Relaxed structures from a DFT study of an adlayer of chd on Ru(0001)

They can include metastable forms and reference structures, such as a clean host or a free molecule. Learned potentials proposed many of the starting structures, and made any amorphous part.

A slab (C6H8Ru64), relaxed in rev-vdW-DF2 with the first 32 atoms held:
78
Lattice="10.8425 0 0 -5.4212 9.3898 0 0 0 25" pbc="T T F"
Ru 0 1.565 6
Ru 2.711 1.565 6
Ru 5.421 1.565 6
Ru 8.132 1.565 6
Ru -1.355 3.912 6
Ru 1.355 3.912 6
Ru 4.066 3.912 6
Ru 6.777 3.912 6
Ru -2.711 6.26 6
Ru 0 6.26 6
Ru 2.711 6.26 6
Ru 5.421 6.26 6
Ru -4.066 8.607 6
Ru -1.355 8.607 6
Ru 1.355 8.607 6
Ru 4.066 8.607 6
Ru 1.355 0.783 8.138
Ru 4.066 0.783 8.138
Ru 6.777 0.783 8.138
Ru 9.487 0.783 8.138
Ru 0 3.13 8.138
Ru 2.711 3.13 8.138
Ru 5.421 3.13 8.138
Ru 8.132 3.13 8.138
Ru -1.355 5.477 8.138
Ru 1.355 5.477 8.138
Ru 4.066 5.477 8.138
Ru 6.777 5.477 8.138
Ru -2.711 7.825 8.138
Ru 0 7.825 8.138
Ru 2.711 7.825 8.138
Ru 5.421 7.825 8.138
Ru 0.004 1.56 10.259
Ru 2.711 1.564 10.267
Ru 5.43 1.559 10.279
Ru 8.133 1.564 10.282
Ru -1.345 3.908 10.275
Ru 1.363 3.904 10.263
Ru 4.072 3.908 10.279
Ru 6.779 3.896 10.281
Ru -2.704 6.257 10.26
Ru 0.007 6.263 10.266
Ru 2.72 6.259 10.264
Ru 5.426 6.262 10.269
Ru -4.056 8.603 10.253
Ru -1.347 8.598 10.256
Ru 1.362 8.601 10.277
Ru 4.065 8.6 10.252
Ru 4.077 0.785 12.337
Ru 6.79 0.774 12.335
Ru 9.461 0.798 12.326
Ru 5.418 3.123 12.337
Ru 8.143 3.123 12.334
Ru -0.012 3.155 12.324
Ru 2.725 3.163 12.324
Ru 6.788 5.435 12.32
Ru -1.331 5.465 12.324
Ru 1.359 5.477 12.334
Ru 4.058 5.467 12.331
Ru 0.02 7.811 12.329
Ru 2.692 7.816 12.334
Ru 1.365 0.811 12.382
Ru -2.721 7.758 12.365
Ru 5.448 7.816 12.364
H 3.786 0.652 14.341
C -3.367 7.496 14.444
C 6.061 7.967 14.446
C 0.473 0.013 14.48
C 1.587 0.913 14.56
H 10.314 0.413 14.701
H -3.307 6.424 14.704
H 1.333 1.935 14.86
H 5.301 7.373 14.972
C 2.931 0.417 15.06
H -1.434 7.933 15.363
C -2.467 8.313 15.376
H 3.233 1.009 15.943
H -2.849 8.178 16.41

A slab (C6H8Ru64), relaxed in rev-vdW-DF2 with the first 32 atoms held:
78
Lattice="10.8425 0 0 -5.4212 9.3898 0 0 0 25" pbc="T T F"
Ru 0 1.565 6
Ru 2.711 1.565 6
Ru 5.421 1.565 6
Ru 8.132 1.565 6
Ru -1.355 3.912 6
Ru 1.355 3.912 6
Ru 4.066 3.912 6
Ru 6.777 3.912 6
Ru -2.711 6.26 6
Ru 0 6.26 6
Ru 2.711 6.26 6
Ru 5.421 6.26 6
Ru -4.066 8.607 6
Ru -1.355 8.607 6
Ru 1.355 8.607 6
Ru 4.066 8.607 6
Ru 1.355 0.783 8.138
Ru 4.066 0.783 8.138
Ru 6.777 0.783 8.138
Ru 9.487 0.783 8.138
Ru 0 3.13 8.138
Ru 2.711 3.13 8.138
Ru 5.421 3.13 8.138
Ru 8.132 3.13 8.138
Ru -1.355 5.477 8.138
Ru 1.355 5.477 8.138
Ru 4.066 5.477 8.138
Ru 6.777 5.477 8.138
Ru -2.711 7.825 8.138
Ru 0 7.825 8.138
Ru 2.711 7.825 8.138
Ru 5.421 7.825 8.138
Ru 0.003 1.556 10.253
Ru 2.712 1.555 10.273
Ru 5.431 1.556 10.277
Ru 8.132 1.563 10.272
Ru -1.343 3.912 10.271
Ru 1.367 3.904 10.258
Ru 4.071 3.906 10.275
Ru 6.789 3.906 10.28
Ru -2.701 6.245 10.261
Ru 0.008 6.257 10.262
Ru 2.728 6.256 10.258
Ru 5.429 6.256 10.268
Ru -4.067 8.608 10.271
Ru -1.342 8.603 10.275
Ru 1.367 8.598 10.277
Ru 4.081 8.606 10.258
Ru 4.096 0.798 12.326
Ru 6.779 0.77 12.333
Ru 9.481 0.803 12.348
Ru 2.729 3.142 12.324
Ru 5.424 3.124 12.331
Ru 8.144 3.128 12.326
Ru 0.005 3.174 12.312
Ru 4.045 5.444 12.324
Ru 6.774 5.441 12.322
Ru -1.333 5.454 12.323
Ru 1.36 5.48 12.328
Ru -2.671 7.816 12.335
Ru 0.037 7.816 12.326
Ru 2.695 7.811 12.32
Ru 1.365 0.807 12.404
Ru 5.459 7.768 12.442
H -2.315 7.718 14.167
C -0.043 0.255 14.349
H 9.913 0.923 14.481
C 6.281 7.339 14.524
C 5.154 8.222 14.53
C 1.266 0.821 14.576
H 6.087 6.309 14.844
H 1.275 1.876 14.871
C -3.196 7.878 14.904
H 4.172 7.883 14.87
H 3.25 0.358 15.304
C -3.194 9.338 15.356
H -2.788 7.229 15.702
H -3.497 9.367 16.423

A slab (C6H8Ru64), relaxed in rev-vdW-DF2 with the first 32 atoms held:
78
Lattice="10.8425 0 0 -5.4212 9.3898 0 0 0 25" pbc="T T F"
Ru 0 1.565 6
Ru 2.711 1.565 6
Ru 5.421 1.565 6
Ru 8.132 1.565 6
Ru -1.355 3.912 6
Ru 1.355 3.912 6
Ru 4.066 3.912 6
Ru 6.777 3.912 6
Ru -2.711 6.26 6
Ru 0 6.26 6
Ru 2.711 6.26 6
Ru 5.421 6.26 6
Ru -4.066 8.607 6
Ru -1.355 8.607 6
Ru 1.355 8.607 6
Ru 4.066 8.607 6
Ru 1.355 0.783 8.138
Ru 4.066 0.783 8.138
Ru 6.777 0.783 8.138
Ru 9.487 0.783 8.138
Ru 0 3.13 8.138
Ru 2.711 3.13 8.138
Ru 5.421 3.13 8.138
Ru 8.132 3.13 8.138
Ru -1.355 5.477 8.138
Ru 1.355 5.477 8.138
Ru 4.066 5.477 8.138
Ru 6.777 5.477 8.138
Ru -2.711 7.825 8.138
Ru 0 7.825 8.138
Ru 2.711 7.825 8.138
Ru 5.421 7.825 8.138
Ru 8.133 1.558 10.239
Ru 0.007 1.552 10.256
Ru 2.717 1.56 10.271
Ru 5.435 1.559 10.272
Ru -1.331 3.904 10.275
Ru 1.355 3.907 10.268
Ru 4.081 3.907 10.271
Ru 6.775 3.919 10.27
Ru -2.697 6.254 10.274
Ru 0.004 6.253 10.266
Ru 2.717 6.26 10.275
Ru 5.434 6.26 10.275
Ru -4.054 8.607 10.275
Ru -1.347 8.603 10.264
Ru 1.366 8.607 10.263
Ru 4.07 8.611 10.267
Ru 1.406 0.783 12.35
Ru 4.079 0.783 12.324
Ru 6.762 0.765 12.321
Ru 5.41 3.125 12.325
Ru 8.115 3.135 12.328
Ru 2.764 3.156 12.311
Ru -1.346 5.503 12.327
Ru 1.375 5.495 12.325
Ru 4.074 5.48 12.328
Ru 6.78 5.497 12.326
Ru -2.703 7.819 12.333
Ru 0.001 7.822 12.329
Ru 2.704 7.796 12.323
Ru 5.424 7.792 12.32
Ru 9.458 0.751 12.444
Ru 0.051 3.142 12.426
H 7.851 3.345 14.173
C 0.358 1.799 14.341
C 10.128 0.82 14.507
C 8.771 1.265 14.542
H 1.398 1.427 14.491
C 0.103 3.196 14.6
H 8.033 0.533 14.886
C 8.465 2.703 14.915
H 0.971 3.794 14.898
H 4.972 9.214 14.871
H -1.387 4.593 15.304
C -1.163 3.515 15.366
H 7.7 2.689 15.713
H -0.976 3.291 16.436

A slab (C6H8Ru64), relaxed in rev-vdW-DF2 with the first 32 atoms held:
78
Lattice="10.8425 0 0 -5.4212 9.3898 0 0 0 25" pbc="T T F"
Ru 0 1.565 6
Ru 2.711 1.565 6
Ru 5.421 1.565 6
Ru 8.132 1.565 6
Ru -1.355 3.912 6
Ru 1.355 3.912 6
Ru 4.066 3.912 6
Ru 6.777 3.912 6
Ru -2.711 6.26 6
Ru 0 6.26 6
Ru 2.711 6.26 6
Ru 5.421 6.26 6
Ru -4.066 8.607 6
Ru -1.355 8.607 6
Ru 1.355 8.607 6
Ru 4.066 8.607 6
Ru 1.355 0.783 8.138
Ru 4.066 0.783 8.138
Ru 6.777 0.783 8.138
Ru 9.487 0.783 8.138
Ru 0 3.13 8.138
Ru 2.711 3.13 8.138
Ru 5.421 3.13 8.138
Ru 8.132 3.13 8.138
Ru -1.355 5.477 8.138
Ru 1.355 5.477 8.138
Ru 4.066 5.477 8.138
Ru 6.777 5.477 8.138
Ru -2.711 7.825 8.138
Ru 0 7.825 8.138
Ru 2.711 7.825 8.138
Ru 5.421 7.825 8.138
Ru -1.346 3.895 10.244
Ru 0.004 6.262 10.248
Ru 0.011 1.559 10.265
Ru 2.718 1.569 10.275
Ru 5.429 1.564 10.264
Ru 8.142 1.566 10.273
Ru 1.359 3.916 10.283
Ru 4.073 3.909 10.257
Ru 6.783 3.907 10.269
Ru -2.702 6.254 10.263
Ru 2.714 6.256 10.267
Ru 5.429 6.252 10.272
Ru -4.053 8.596 10.257
Ru -1.345 8.606 10.27
Ru 1.362 8.604 10.272
Ru 4.071 8.608 10.273
Ru 1.383 0.734 12.334
Ru 4.079 0.777 12.333
Ru 6.787 0.79 12.326
Ru 9.474 0.766 12.33
Ru 2.776 3.12 12.339
Ru 5.419 3.128 12.331
Ru 8.111 3.102 12.331
Ru 4.086 5.475 12.32
Ru 6.746 5.485 12.316
Ru 5.428 7.823 12.321
Ru -2.735 7.85 12.314
Ru 0.018 7.865 12.346
Ru 2.752 7.854 12.319
Ru -0.022 3.128 12.434
Ru -1.385 5.491 12.363
Ru 1.386 5.515 12.408
H 1.383 2.281 13.307
C 0.218 6.303 14.354
C -1.303 4.351 14.493
C -1.136 5.773 14.483
H 0.334 7.402 14.506
C -0.159 3.471 14.593
C 1.364 5.468 14.59
H 8.541 3.95 14.723
H 2.268 5.974 14.946
H -1.923 6.423 14.871
H -0.397 2.482 15.004
H 1.961 3.451 15.084
C 1.084 4.111 15.195
H 0.924 4.237 16.291

A slab (C6H8Ru64), relaxed in rev-vdW-DF2 with the first 32 atoms held:
78
Lattice="10.8425 0 0 -5.4212 9.3898 0 0 0 25" pbc="T T F"
Ru 0 1.565 6
Ru 2.711 1.565 6
Ru 5.421 1.565 6
Ru 8.132 1.565 6
Ru -1.355 3.912 6
Ru 1.355 3.912 6
Ru 4.066 3.912 6
Ru 6.777 3.912 6
Ru -2.711 6.26 6
Ru 0 6.26 6
Ru 2.711 6.26 6
Ru 5.421 6.26 6
Ru -4.066 8.607 6
Ru -1.355 8.607 6
Ru 1.355 8.607 6
Ru 4.066 8.607 6
Ru 1.355 0.783 8.138
Ru 4.066 0.783 8.138
Ru 6.777 0.783 8.138
Ru 9.487 0.783 8.138
Ru 0 3.13 8.138
Ru 2.711 3.13 8.138
Ru 5.421 3.13 8.138
Ru 8.132 3.13 8.138
Ru -1.355 5.477 8.138
Ru 1.355 5.477 8.138
Ru 4.066 5.477 8.138
Ru 6.777 5.477 8.138
Ru -2.711 7.825 8.138
Ru 0 7.825 8.138
Ru 2.711 7.825 8.138
Ru 5.421 7.825 8.138
Ru 0.01 1.556 10.275
Ru 2.717 1.56 10.262
Ru 5.434 1.559 10.258
Ru 8.141 1.569 10.273
Ru -1.357 3.913 10.272
Ru 1.373 3.912 10.261
Ru 4.072 3.902 10.271
Ru 6.786 3.914 10.252
Ru -2.703 6.248 10.257
Ru 0.007 6.255 10.268
Ru 2.722 6.252 10.28
Ru 5.422 6.26 10.271
Ru -4.053 8.602 10.277
Ru -1.344 8.594 10.258
Ru 1.363 8.606 10.275
Ru 4.079 8.604 10.278
Ru 9.488 0.75 12.326
Ru 1.381 0.756 12.327
Ru 4.066 0.777 12.328
Ru 6.775 0.76 12.324
Ru 0.028 3.101 12.334
Ru 2.742 3.122 12.323
Ru 5.385 3.103 12.312
Ru 1.385 5.499 12.321
Ru 4.073 5.468 12.326
Ru 6.754 5.472 12.347
Ru -2.706 7.846 12.32
Ru 2.717 7.826 12.331
Ru 5.433 7.829 12.332
Ru 0.019 7.86 12.324
Ru 8.117 3.109 12.404
Ru -1.288 5.473 12.444
H 0.294 2.874 14.176
C 7.875 4.6 14.347
C -0.523 4.998 14.53
H 6.849 5.023 14.479
C -1.857 5.517 14.529
C 8.054 3.185 14.575
H 7.149 2.642 14.87
C -0.293 3.549 14.912
H 0.261 5.69 14.854
H -2.067 6.537 14.862
H 9.462 1.714 15.306
C -1.55 2.802 15.358
H 0.469 3.53 15.713
H -1.734 3.046 16.425

A slab (C12H16Ru64), relaxed in rev-vdW-DF2 with the first 32 atoms held:
92
Lattice="10.8425 0 0 -5.4212 9.3898 0 0 0 25" pbc="T T F"
Ru 0 1.565 6
Ru 2.711 1.565 6
Ru 5.421 1.565 6
Ru 8.132 1.565 6
Ru -1.355 3.912 6
Ru 1.355 3.912 6
Ru 4.066 3.912 6
Ru 6.777 3.912 6
Ru -2.711 6.26 6
Ru 0 6.26 6
Ru 2.711 6.26 6
Ru 5.421 6.26 6
Ru -4.066 8.607 6
Ru -1.355 8.607 6
Ru 1.355 8.607 6
Ru 4.066 8.607 6
Ru 1.355 0.783 8.138
Ru 4.066 0.783 8.138
Ru 6.777 0.783 8.138
Ru 9.487 0.783 8.138
Ru 0 3.13 8.138
Ru 2.711 3.13 8.138
Ru 5.421 3.13 8.138
Ru 8.132 3.13 8.138
Ru -1.355 5.477 8.138
Ru 1.355 5.477 8.138
Ru 4.066 5.477 8.138
Ru 6.777 5.477 8.138
Ru -2.711 7.825 8.138
Ru 0 7.825 8.138
Ru 2.711 7.825 8.138
Ru 5.421 7.825 8.138
Ru -1.345 3.914 10.244
Ru -0.003 6.251 10.243
Ru 2.714 1.549 10.268
Ru 0.008 1.558 10.257
Ru 5.422 1.569 10.265
Ru 8.152 1.565 10.264
Ru 1.35 3.914 10.278
Ru 4.073 3.914 10.285
Ru 6.786 3.912 10.279
Ru 2.712 6.245 10.278
Ru 5.424 6.242 10.255
Ru -2.712 6.253 10.264
Ru -4.065 8.595 10.281
Ru -1.336 8.619 10.271
Ru 1.36 8.592 10.259
Ru 4.08 8.603 10.281
Ru 1.365 0.767 12.307
Ru 4.09 0.778 12.321
Ru 6.781 0.786 12.323
Ru 9.442 0.779 12.315
Ru 2.745 3.122 12.328
Ru 5.452 3.088 12.319
Ru 8.131 3.103 12.31
Ru -1.321 5.469 12.301
Ru 4.069 5.485 12.326
Ru -2.675 7.831 12.316
Ru 0.02 7.87 12.303
Ru 2.677 7.862 12.301
Ru 5.385 7.848 12.444
Ru 0.033 3.067 12.459
Ru 6.801 5.449 12.474
Ru 1.354 5.495 12.452
H 2.886 2.866 14.233
H -2.36 7.76 14.222
C 0.008 5.109 14.372
C 4.938 6.768 14.378
C -0.367 3.706 14.51
C 5.871 5.643 14.5
H -0.781 5.862 14.54
C 0.648 2.698 14.573
C 1.374 5.51 14.634
C 7.277 5.878 14.599
H 3.876 6.566 14.574
C 5.414 8.116 14.603
H -1.389 3.468 14.821
H 5.472 4.682 14.84
H 0.313 1.717 14.923
H 1.493 6.555 14.945
H 4.641 8.836 14.899
C 2.054 3.083 14.991
H 7.858 5.046 15.006
C -3.057 7.258 14.982
H -3.738 9.278 15.311
C -4.142 8.254 15.388
C 2.178 4.528 15.463
H 3.24 4.812 15.509
H 2.39 2.392 15.788
H -2.33 7.15 15.81
H 1.797 4.584 16.505
H -4.387 8.09 16.458

A slab (C12H16Ru64), relaxed in rev-vdW-DF2 with the first 32 atoms held:
92
Lattice="10.8425 0 0 -5.4212 9.3898 0 0 0 25" pbc="T T F"
Ru 0 1.565 6
Ru 2.711 1.565 6
Ru 5.421 1.565 6
Ru 8.132 1.565 6
Ru -1.355 3.912 6
Ru 1.355 3.912 6
Ru 4.066 3.912 6
Ru 6.777 3.912 6
Ru -2.711 6.26 6
Ru 0 6.26 6
Ru 2.711 6.26 6
Ru 5.421 6.26 6
Ru -4.066 8.607 6
Ru -1.355 8.607 6
Ru 1.355 8.607 6
Ru 4.066 8.607 6
Ru 1.355 0.783 8.138
Ru 4.066 0.783 8.138
Ru 6.777 0.783 8.138
Ru 9.487 0.783 8.138
Ru 0 3.13 8.138
Ru 2.711 3.13 8.138
Ru 5.421 3.13 8.138
Ru 8.132 3.13 8.138
Ru -1.355 5.477 8.138
Ru 1.355 5.477 8.138
Ru 4.066 5.477 8.138
Ru 6.777 5.477 8.138
Ru -2.711 7.825 8.138
Ru 0 7.825 8.138
Ru 2.711 7.825 8.138
Ru 5.421 7.825 8.138
Ru -4.054 8.602 10.248
Ru 4.062 8.606 10.249
Ru -0.002 1.56 10.251
Ru 2.714 1.564 10.265
Ru 5.427 1.576 10.295
Ru 8.134 1.565 10.26
Ru -1.348 3.907 10.279
Ru 1.363 3.903 10.268
Ru 4.078 3.9 10.285
Ru 6.784 3.904 10.259
Ru -2.707 6.258 10.263
Ru 0 6.268 10.273
Ru 2.72 6.267 10.265
Ru 5.429 6.262 10.27
Ru -1.348 8.604 10.267
Ru 1.357 8.591 10.281
Ru 6.794 0.748 12.33
Ru 4.061 0.778 12.335
Ru 9.477 0.774 12.297
Ru 0.022 3.159 12.312
Ru 2.701 3.172 12.317
Ru -1.309 5.488 12.315
Ru 1.353 5.476 12.332
Ru 4.02 5.494 12.31
Ru 6.759 5.456 12.309
Ru 0.01 7.809 12.332
Ru 2.7 7.801 12.325
Ru 1.349 0.82 12.36
Ru -2.718 7.774 12.383
Ru 5.449 7.815 12.362
Ru 5.397 3.139 12.474
Ru 8.191 3.124 12.452
H 7.091 0.559 14.251
H 3.551 0.863 14.342
C 6.275 4.109 14.37
C -5.076 9.336 14.441
C 1.369 0.953 14.531
C 7.715 3.84 14.476
C -3.317 7.598 14.488
C 6.067 7.926 14.451
H 10.148 0.247 14.645
C 8.203 2.498 14.577
H 5.939 5.138 14.573
C 5.341 3.04 14.661
H 1.009 1.95 14.815
H -2.475 4.658 14.799
H -3.154 6.554 14.79
H 9.229 2.404 14.944
C 7.257 1.394 15.013
H 4.345 3.367 14.98
H 5.352 7.285 14.987
C 2.733 0.593 15.081
C -2.542 8.51 15.44
C 5.904 1.902 15.491
H -1.478 8.224 15.471
H 5.205 1.058 15.553
H 7.739 0.798 15.811
H 2.967 1.24 15.946
H 6.023 2.287 16.526
H -2.951 8.359 16.461

A slab (C12H16Ru64), relaxed in rev-vdW-DF2 with the first 32 atoms held:
92
Lattice="10.8425 0 0 -5.4212 9.3898 0 0 0 25" pbc="T T F"
Ru 0 1.565 6
Ru 2.711 1.565 6
Ru 5.421 1.565 6
Ru 8.132 1.565 6
Ru -1.355 3.912 6
Ru 1.355 3.912 6
Ru 4.066 3.912 6
Ru 6.777 3.912 6
Ru -2.711 6.26 6
Ru 0 6.26 6
Ru 2.711 6.26 6
Ru 5.421 6.26 6
Ru -4.066 8.607 6
Ru -1.355 8.607 6
Ru 1.355 8.607 6
Ru 4.066 8.607 6
Ru 1.355 0.783 8.138
Ru 4.066 0.783 8.138
Ru 6.777 0.783 8.138
Ru 9.487 0.783 8.138
Ru 0 3.13 8.138
Ru 2.711 3.13 8.138
Ru 5.421 3.13 8.138
Ru 8.132 3.13 8.138
Ru -1.355 5.477 8.138
Ru 1.355 5.477 8.138
Ru 4.066 5.477 8.138
Ru 6.777 5.477 8.138
Ru -2.711 7.825 8.138
Ru 0 7.825 8.138
Ru 2.711 7.825 8.138
Ru 5.421 7.825 8.138
Ru -1.345 3.914 10.244
Ru -0.003 6.251 10.242
Ru 2.714 1.55 10.268
Ru 0.008 1.558 10.257
Ru 5.422 1.57 10.264
Ru 8.152 1.566 10.264
Ru 1.35 3.914 10.279
Ru 4.074 3.914 10.286
Ru 6.786 3.912 10.279
Ru 2.713 6.246 10.278
Ru 5.424 6.243 10.255
Ru -2.712 6.253 10.264
Ru -4.065 8.595 10.28
Ru -1.336 8.619 10.271
Ru 1.36 8.592 10.259
Ru 4.08 8.604 10.281
Ru 1.366 0.767 12.306
Ru 4.091 0.779 12.321
Ru 6.781 0.786 12.324
Ru 9.442 0.78 12.316
Ru 2.745 3.122 12.328
Ru 5.452 3.089 12.32
Ru 8.131 3.104 12.311
Ru -1.319 5.468 12.3
Ru 4.071 5.484 12.326
Ru -2.675 7.831 12.315
Ru 0.022 7.87 12.302
Ru 2.678 7.863 12.302
Ru 5.385 7.85 12.445
Ru 0.033 3.068 12.461
Ru 1.355 5.495 12.454
Ru 6.8 5.451 12.475
H 2.874 2.848 14.233
H -2.343 7.765 14.214
C 0.021 5.13 14.376
C 4.945 6.79 14.386
C -0.366 3.73 14.511
C 5.875 5.661 14.503
C 0.637 2.71 14.577
C 1.394 5.515 14.633
H -0.758 5.89 14.553
C 7.281 5.891 14.597
H 3.883 6.592 14.586
C 5.427 8.136 14.602
H -1.391 3.501 14.821
H 5.475 4.703 14.847
H 0.29 1.735 14.93
H 1.524 6.558 14.946
H 4.658 8.861 14.898
C 2.047 3.08 14.993
H 7.862 5.058 15.004
C -3.046 7.27 14.975
H -3.716 9.297 15.29
C -4.123 8.275 15.378
C 2.192 4.525 15.46
H 3.257 4.797 15.496
H 2.376 2.389 15.792
H -2.319 7.161 15.803
H 1.82 4.589 16.504
H -4.362 8.122 16.451

A slab (C18H24Ru64), relaxed in rev-vdW-DF2 with the first 32 atoms held:
106
Lattice="10.8425 0 0 -5.4212 9.3898 0 0 0 25" pbc="T T F"
Ru 0 1.565 6
Ru 2.711 1.565 6
Ru 5.421 1.565 6
Ru 8.132 1.565 6
Ru -1.355 3.912 6
Ru 1.355 3.912 6
Ru 4.066 3.912 6
Ru 6.777 3.912 6
Ru -2.711 6.26 6
Ru 0 6.26 6
Ru 2.711 6.26 6
Ru 5.421 6.26 6
Ru -4.066 8.607 6
Ru -1.355 8.607 6
Ru 1.355 8.607 6
Ru 4.066 8.607 6
Ru 1.355 0.783 8.138
Ru 4.066 0.783 8.138
Ru 6.777 0.783 8.138
Ru 9.487 0.783 8.138
Ru 0 3.13 8.138
Ru 2.711 3.13 8.138
Ru 5.421 3.13 8.138
Ru 8.132 3.13 8.138
Ru -1.355 5.477 8.138
Ru 1.355 5.477 8.138
Ru 4.066 5.477 8.138
Ru 6.777 5.477 8.138
Ru -2.711 7.825 8.138
Ru 0 7.825 8.138
Ru 2.711 7.825 8.138
Ru 5.421 7.825 8.138
Ru -1.344 3.922 10.245
Ru 0.001 6.257 10.245
Ru 1.354 8.594 10.234
Ru 0.015 1.558 10.264
Ru 2.719 1.558 10.269
Ru 5.421 1.568 10.26
Ru 8.149 1.574 10.26
Ru 1.35 3.917 10.28
Ru 4.069 3.919 10.291
Ru 6.783 3.918 10.283
Ru 2.715 6.242 10.293
Ru 5.426 6.243 10.255
Ru -2.71 6.25 10.261
Ru -4.067 8.597 10.278
Ru -1.34 8.618 10.266
Ru 4.084 8.6 10.279
Ru 1.367 0.762 12.303
Ru 9.504 0.792 12.292
Ru 2.738 3.136 12.314
Ru 5.441 3.126 12.314
Ru 8.157 3.148 12.293
Ru -1.323 5.475 12.301
Ru 4.067 5.493 12.338
Ru -2.703 7.816 12.297
Ru 2.688 7.838 12.299
Ru 0.008 7.894 12.343
Ru 4.104 0.771 12.371
Ru 6.849 0.841 12.359
Ru 0.029 3.066 12.441
Ru 1.357 5.475 12.451
Ru 6.804 5.451 12.494
Ru 5.389 7.843 12.453
H 2.749 2.724 14.227
H -2.44 7.795 14.213
C 1.494 9.009 14.241
H 4.991 2.688 14.392
C -0.034 5.058 14.364
C 4.935 6.702 14.372
H 2.212 8.158 14.372
C 0.07 8.727 14.407
C 4.592 0.529 14.501
C 7.43 0.948 14.47
C -0.446 3.667 14.486
C 5.896 5.607 14.517
H -0.807 5.827 14.541
H 8.523 0.993 14.624
C 0.541 2.632 14.563
C 1.344 5.421 14.629
C 7.295 5.88 14.612
H 3.88 6.461 14.568
C 5.37 8.066 14.61
H -1.483 3.459 14.774
H 0.177 1.657 14.901
H 5.513 4.651 14.88
H 4.577 8.755 14.927
H 3.64 0.269 14.983
C 1.95 2.975 15.001
H 7.9 5.07 15.029
H 1.475 6.445 14.993
C -3.083 7.274 14.995
H -0.192 7.844 15.012
C 5.158 1.829 15.103
C 6.644 1.793 15.446
C -4.203 8.221 15.42
H -3.842 9.262 15.384
H 7.046 2.819 15.499
C 2.121 4.418 15.462
H 3.192 4.671 15.499
H 2.255 2.281 15.807
H -2.34 7.193 15.812
H 4.579 2.12 15.999
H 6.774 1.349 16.455
H 1.746 4.495 16.505
H -4.452 8.011 16.482

A slab (C18H24Ru64), relaxed in rev-vdW-DF2 with the first 32 atoms held:
106
Lattice="10.8425 0 0 -5.4212 9.3898 0 0 0 25" pbc="T T F"
Ru 0 1.565 6
Ru 2.711 1.565 6
Ru 5.421 1.565 6
Ru 8.132 1.565 6
Ru -1.355 3.912 6
Ru 1.355 3.912 6
Ru 4.066 3.912 6
Ru 6.777 3.912 6
Ru -2.711 6.26 6
Ru 0 6.26 6
Ru 2.711 6.26 6
Ru 5.421 6.26 6
Ru -4.066 8.607 6
Ru -1.355 8.607 6
Ru 1.355 8.607 6
Ru 4.066 8.607 6
Ru 1.355 0.783 8.138
Ru 4.066 0.783 8.138
Ru 6.777 0.783 8.138
Ru 9.487 0.783 8.138
Ru 0 3.13 8.138
Ru 2.711 3.13 8.138
Ru 5.421 3.13 8.138
Ru 8.132 3.13 8.138
Ru -1.355 5.477 8.138
Ru 1.355 5.477 8.138
Ru 4.066 5.477 8.138
Ru 6.777 5.477 8.138
Ru -2.711 7.825 8.138
Ru 0 7.825 8.138
Ru 2.711 7.825 8.138
Ru 5.421 7.825 8.138
Ru 0.012 1.566 10.245
Ru 2.715 1.564 10.268
Ru 5.42 1.56 10.274
Ru 8.134 1.58 10.271
Ru -1.346 3.904 10.265
Ru 1.357 3.909 10.262
Ru 4.085 3.914 10.258
Ru 6.775 3.916 10.27
Ru -2.705 6.275 10.281
Ru 0.003 6.258 10.256
Ru 2.707 6.252 10.261
Ru 5.427 6.266 10.273
Ru -4.046 8.606 10.296
Ru -1.352 8.598 10.262
Ru 1.358 8.598 10.272
Ru 4.074 8.598 10.262
Ru 4.042 0.755 12.307
Ru 6.772 0.793 12.299
Ru 2.754 3.133 12.344
Ru 8.125 3.156 12.322
Ru -1.35 5.47 12.308
Ru 1.341 5.479 12.304
Ru 6.766 5.477 12.312
Ru 2.73 7.818 12.293
Ru 5.421 7.832 12.319
Ru 1.304 0.8 12.382
Ru 9.411 0.761 12.354
Ru 0.026 3.106 12.358
Ru 5.409 3.073 12.373
Ru 4.07 5.512 12.391
Ru -2.683 7.813 12.483
Ru 0.075 7.818 12.451
C 9.353 2.138 14.214
H -1.679 5.216 14.197
C 8.753 0.832 14.433
C -0.059 2.321 14.423
H 8.68 3.026 14.367
C 3.358 3.35 14.417
C 3.206 4.791 14.445
H 6.494 5.34 14.359
H 5.604 8.328 14.418
C -0.312 8.604 14.44
C 0.753 1.069 14.491
C 4.775 2.88 14.466
C -1.773 8.545 14.504
H 7.657 0.886 14.586
C 4.324 5.676 14.561
C -2.453 7.288 14.611
C 0.45 7.391 14.595
H 5.581 0.168 14.696
H 2.207 5.192 14.661
H 3.128 0.052 14.846
H 4.805 1.821 14.759
H 4.073 6.699 14.851
H 1.504 7.545 14.865
H 1.715 1.267 14.981
H 2.612 2.799 15.006
H 0.267 3.186 15.019
C -1.665 6.042 14.987
C 5.649 5.171 15.096
H -3.45 7.335 15.051
C 5.521 9.209 15.117
C 5.625 3.689 15.447
H 0.339 5.349 15.362
C -0.221 6.296 15.401
H 6.651 3.29 15.51
C 4.048 9.382 15.468
H 3.558 8.405 15.605
H -2.2 5.511 15.797
H 5.953 5.779 15.971
H -4.754 8.894 16.013
H 9.389 0.518 16.442
H 5.175 3.581 16.458
H -0.206 6.622 16.462
